Relaxed structures: I-42d ZnCN2(110) on Fm-3m MgSe(100)

3 cells of ZnCN2(110) on 7 of MgSe(100), with [001] along [001]; the film is strained by +3.5% and +0.0% in the plane and −1.6% along its normal. The learned potential PET-MAD placed the film on the substrate, for up to three pairs of terminations. DFT then relaxed up to 6 Å on each side of the interface, with the rest of the substrate held and the rest of the film rigid, and the same atoms of each slab alone.

The interface (36 C, 49 Mg, 72 N, 49 Se and 36 Zn atoms), relaxed in r2SCAN+rVV10:
242
Lattice="3.8544 3.8544 0 -15.4178 11.5633 0 0 0 50.4" pbc="T T F"
Se -1.921 1.92 7.546
Se -5.775 5.774 7.546
Se -1.921 5.774 7.546
Se -9.63 9.629 7.546
Se -5.775 9.629 7.546
Se -13.484 13.483 7.546
Se -9.63 13.483 7.546
Mg -3.849 3.851 7.759
Mg 0.005 3.851 7.759
Mg -7.704 7.705 7.759
Mg -3.849 7.705 7.759
Mg -15.412 11.559 7.759
Mg -11.558 11.56 7.759
Mg -7.704 11.559 7.759
Mg -1.926 1.928 10.283
Mg 1.928 1.928 10.283
Mg -5.781 5.783 10.283
Mg -1.926 5.783 10.283
Mg -9.635 9.637 10.283
Mg -5.781 9.637 10.283
Mg -9.635 13.492 10.283
Se -3.856 3.852 10.389
Se -0.002 3.852 10.389
Se 3.853 3.852 10.389
Se -7.711 7.706 10.389
Se -3.856 7.706 10.389
Se -11.565 11.561 10.389
Se -7.71 11.561 10.389
Mg 0 0 13.077
Se -1.927 1.927 13.077
Se 1.927 1.927 13.077
Mg -3.854 3.854 13.077
Mg 0 3.854 13.077
Se -5.782 5.782 13.077
Se -1.927 5.782 13.077
Mg -7.709 7.709 13.077
Mg -3.854 7.709 13.077
Se -9.636 9.636 13.077
Se -5.782 9.636 13.077
Mg -11.563 11.563 13.077
Mg -7.709 11.563 13.077
Se -9.636 13.491 13.077
Se 0 0 15.803
Mg -1.927 1.927 15.803
Mg 1.927 1.927 15.803
Se -3.854 3.854 15.803
Se 0 3.854 15.803
Mg -5.782 5.782 15.803
Mg -1.927 5.782 15.803
Se -7.709 7.709 15.803
Se -3.854 7.709 15.803
Mg -9.636 9.636 15.803
Mg -5.782 9.636 15.803
Se -11.563 11.563 15.803
Se -7.709 11.563 15.803
Mg -9.636 13.491 15.803
Mg 0 0 18.528
Se -1.927 1.927 18.528
Se 1.927 1.927 18.528
Mg -3.854 3.854 18.528
Mg 0 3.854 18.528
Se -5.782 5.782 18.528
Se -1.927 5.782 18.528
Mg -7.709 7.709 18.528
Mg -3.854 7.709 18.528
Se -9.636 9.636 18.528
Se -5.782 9.636 18.528
Mg -11.563 11.563 18.528
Mg -7.709 11.563 18.528
Se -9.636 13.491 18.528
Se 0.015 3.866 21.166
Mg -1.894 5.771 21.241
Se -7.698 7.677 21.216
Se -11.536 11.565 21.206
Mg -9.615 13.5 21.201
Mg -1.881 1.909 21.261
Se -3.834 3.853 21.269
Mg -5.769 5.75 21.335
Mg -9.629 9.62 21.3
Se -15.367 11.56 21.265
Se -7.727 11.573 21.31
Mg -13.445 13.494 21.27
Se -3.81 7.646 21.376
Mg -5.791 9.623 21.359
Mg 0.173 3.747 23.735
Mg -7.731 7.703 23.799
Mg -11.514 11.592 23.783
Se -1.918 1.968 23.917
Mg -3.773 3.839 23.908
Se -5.775 5.711 24.047
Se -9.668 9.643 23.987
Se -13.374 13.487 23.969
Mg -0.029 0.126 24.138
Se -5.807 9.619 24.081
Se -9.669 13.623 24.103
Mg -3.926 7.661 24.221
Mg -7.726 11.586 24.212
Se -1.634 5.582 24.342
N -0.277 0.508 26.303
N -3.601 7.25 26.336
N -8.121 11.851 26.408
Zn -9.633 13.337 26.546
C 0.03 1.652 26.57
Zn -0.955 4.374 26.56
N 0.394 2.828 26.75
C -2.883 8.082 26.855
C -8.681 10.797 26.854
N -2.896 4.004 27.005
N -11.576 12.938 27.037
Zn 2.421 2.976 27.128
N -6.053 5.126 27.349
Zn -4.119 5.585 27.268
N -9.222 9.837 27.267
C -3.39 2.932 27.356
Zn -10.27 8.265 27.36
N -5.197 10.468 27.355
C -12.106 11.883 27.372
Zn -7.131 6.713 27.648
C -5.754 9.41 27.64
N -0.059 5.747 27.729
N -12.688 10.862 27.735
N -6.321 8.402 28.013
N 2.42 3.223 29.19
N -3.978 5.887 29.31
N -10.492 8.288 29.435
C 3.436 3.789 29.574
Zn -0.293 5.623 29.747
C -2.943 6.408 29.697
Zn -13.175 10.776 29.697
C -9.507 8.849 29.875
N -14.778 12.032 29.902
N -7.042 6.34 30.032
N -1.87 6.906 30.027
Zn -6.803 8.372 30.006
N -9.696 12.689 30.023
N -0.631 3.685 30.058
N -8.469 9.404 30.245
Zn 0.96 2.411 30.256
Zn -5.436 4.999 30.277
Zn -8.193 11.377 30.33
C -1.677 3.151 30.412
C -4.228 9.674 30.448
C -10.742 12.163 30.398
N -2.683 2.578 30.814
N -11.74 11.593 30.819
N -5.224 9.132 30.885
N 1.18 2.51 32.3
N -5.244 5.08 32.3
N -7.813 11.504 32.3
C 1.824 3.476 32.686
C -4.6 6.046 32.686
C -11.024 8.615 32.686
Zn -2.706 2.245 32.83
Zn -5.276 8.669 32.83
Zn -11.7 11.238 32.83
N 2.423 4.495 33.022
N -4.001 7.064 33.022
N -10.425 9.634 33.022
N -0.79 5.776 33.131
N -7.214 8.346 33.131
N -13.638 10.915 33.131
Zn 0.506 0.957 33.324
Zn -2.063 7.382 33.324
Zn -8.487 9.951 33.324
C -1.386 4.76 33.467
C -7.81 7.329 33.467
C -10.38 13.753 33.467
N -2.027 3.796 33.853
N -8.451 6.365 33.853
N -11.021 12.789 33.853
N 0.477 1.339 35.323
N -2.093 7.763 35.323
N -8.517 10.332 35.323
C 1.494 1.897 35.718
C -4.93 4.467 35.718
C -7.499 10.891 35.718
Zn -2.289 3.738 35.861
Zn -4.859 10.162 35.861
Zn -11.283 12.732 35.861
N -3.874 4.993 36.063
N 1.266 5.636 36.145
N -5.159 8.206 36.145
N -11.583 10.776 36.145
N -6.444 11.417 36.063
N -12.868 13.986 36.063
Zn 2.849 4.38 36.344
Zn -3.575 6.949 36.344
Zn -9.999 9.519 36.344
C 0.21 5.11 36.488
C -6.214 7.68 36.488
C -12.638 10.249 36.488
N -0.809 4.555 36.882
N -7.234 7.125 36.882
N -9.803 13.549 36.882
N -0.643 0.565 38.339
N -3.212 6.989 38.339
N -9.636 9.559 38.339
C -0.1 1.574 38.75
C -2.67 7.998 38.75
C -9.094 10.568 38.75
Zn -0.861 4.214 38.871
Zn -7.285 6.784 38.871
Zn -9.854 13.208 38.871
N 0.419 2.623 39.124
N -6.005 5.193 39.124
N -8.574 11.617 39.124
N -2.801 3.888 39.157
N -5.371 10.312 39.157
N -11.795 12.881 39.157
Zn 2.408 2.911 39.313
Zn -4.016 5.481 39.313
Zn -10.441 8.051 39.313
C -3.35 2.842 39.498
C -5.92 9.266 39.498
C -12.344 11.836 39.498
N -0.074 5.699 39.883
N -6.499 8.268 39.883
N -12.923 10.838 39.883
N 2.381 3.298 41.306
N -4.043 5.868 41.306
N -10.467 8.438 41.306
C 3.352 3.905 41.718
C -3.072 6.474 41.718
C -9.496 9.044 41.718
Zn 0.714 2.556 41.942
Zn -5.71 5.126 41.942
Zn -0.427 5.728 41.938
Zn -6.852 8.298 41.938
Zn -13.275 10.867 41.938
Zn -8.28 11.55 41.942
N 0.536 0.615 42.044
N -2.034 7.039 42.044
N -8.458 9.609 42.044
N -0.678 3.816 42.292
N -7.102 6.386 42.292
N -9.672 12.81 42.292
C -1.799 3.295 42.525
C -4.368 9.719 42.525
C -10.792 12.289 42.525
N -2.851 2.803 42.772
N -5.42 9.227 42.772
N -11.844 11.796 42.772

The strained slab of I-42d ZnCN2(110) alone (36 C, 72 N and 36 Zn atoms), relaxed in r2SCAN+rVV10:
144
Lattice="3.8544 3.8544 0 -15.4178 11.5633 0 0 0 30.24" pbc="T T F"
N -0.331 0.459 6.909
N -2.9 6.883 6.91
N -9.324 9.452 6.91
C 0.164 1.503 7.185
C -2.405 7.927 7.185
C -8.829 10.497 7.184
N 0.682 2.627 7.433
N -5.742 5.197 7.433
N -8.311 11.621 7.432
Zn 2.594 2.883 7.749
N -2.523 3.859 7.666
Zn -3.83 5.453 7.75
Zn -10.254 8.023 7.749
N -5.093 10.283 7.666
N -11.517 12.852 7.666
Zn -0.581 4.019 7.773
Zn -7.005 6.589 7.773
Zn -9.575 13.013 7.772
C -3.082 2.813 7.989
C -5.652 9.238 7.989
C -12.076 11.807 7.989
N 0.174 5.684 8.388
N -6.25 8.254 8.388
N -12.674 10.824 8.388
N 2.567 3.219 9.828
N -3.857 5.789 9.829
N -10.281 8.358 9.828
C 3.564 3.797 10.22
C -2.86 6.366 10.22
C -9.284 8.936 10.22
Zn -0.222 5.705 10.382
Zn -6.646 8.274 10.382
Zn -13.07 10.844 10.382
N -0.523 3.716 10.542
N -6.947 6.286 10.542
N -9.516 12.71 10.542
N -1.81 6.916 10.559
N -8.234 9.485 10.558
N -14.658 12.055 10.558
Zn 1.064 2.436 10.802
Zn -5.361 5.005 10.802
Zn -7.93 11.429 10.802
C -1.562 3.19 10.938
C -4.132 9.614 10.938
C -10.556 12.183 10.937
N -2.56 2.633 11.368
N -5.13 9.057 11.368
N -11.553 11.627 11.368
N 1.328 2.523 12.823
N -5.096 5.093 12.823
N -7.666 11.517 12.823
C 1.972 3.489 13.209
C -4.453 6.059 13.209
C -10.877 8.629 13.209
Zn -2.559 2.258 13.353
Zn -5.129 8.682 13.353
Zn -11.553 11.252 13.353
N 2.57 4.508 13.545
N -3.854 7.078 13.545
N -10.278 9.647 13.545
N -0.643 5.79 13.653
N -7.067 8.359 13.653
N -13.491 10.929 13.653
Zn 0.653 0.971 13.847
Zn -1.916 7.395 13.847
Zn -8.34 9.965 13.847
C -1.239 4.773 13.99
C -7.663 7.343 13.99
C -10.232 13.767 13.99
N -1.88 3.809 14.376
N -8.304 6.379 14.376
N -10.874 12.803 14.376
N 0.624 1.352 15.846
N -1.946 7.776 15.846
N -8.37 10.346 15.846
C 1.642 1.91 16.241
C -4.782 4.48 16.241
C -7.352 10.904 16.241
Zn -2.142 3.752 16.384
Zn -4.712 10.176 16.384
Zn -11.136 12.745 16.384
N -3.727 5.006 16.586
N -6.296 11.43 16.586
N -12.72 14 16.586
N 1.413 5.65 16.667
N -5.011 8.219 16.667
N -11.435 10.789 16.667
Zn 2.996 4.393 16.866
Zn -3.428 6.963 16.866
Zn -9.852 9.532 16.866
C 0.357 5.123 17.01
C -6.067 7.693 17.01
C -12.491 10.263 17.01
N -0.662 4.568 17.404
N -7.086 7.138 17.404
N -9.656 13.562 17.404
N -0.495 0.579 18.861
N -3.065 7.003 18.861
N -9.489 9.572 18.861
C 0.047 1.587 19.273
C -2.523 8.011 19.273
C -8.947 10.581 19.273
Zn -0.714 4.227 19.394
Zn -7.138 6.797 19.394
Zn -9.707 13.221 19.394
N 0.567 2.637 19.647
N -5.858 5.206 19.647
N -8.427 11.63 19.647
N -2.654 3.901 19.68
N -5.224 10.325 19.68
N -11.648 12.895 19.68
Zn 2.555 2.925 19.836
Zn -3.869 5.494 19.836
Zn -10.293 8.064 19.836
C -3.203 2.856 20.021
C -5.773 9.28 20.021
C -12.197 11.849 20.021
N 0.073 5.712 20.406
N -6.351 8.282 20.406
N -12.775 10.851 20.406
N 2.528 3.312 21.829
N -3.896 5.881 21.829
N -10.32 8.451 21.829
C 3.5 3.918 22.24
C -2.924 6.488 22.24
C -9.349 9.057 22.24
Zn 0.861 2.57 22.465
Zn -5.563 5.139 22.465
Zn -0.28 5.741 22.46
Zn -6.704 8.311 22.46
Zn -13.128 10.881 22.46
Zn -8.132 11.563 22.465
N -1.887 7.053 22.567
N -8.311 9.622 22.567
N -14.735 12.192 22.567
N -0.531 3.83 22.815
N -6.955 6.399 22.815
N -9.524 12.823 22.815
C -1.651 3.309 23.048
C -4.221 9.733 23.048
C -10.645 12.302 23.048
N -2.703 2.816 23.295
N -5.273 9.24 23.295
N -11.697 11.81 23.295
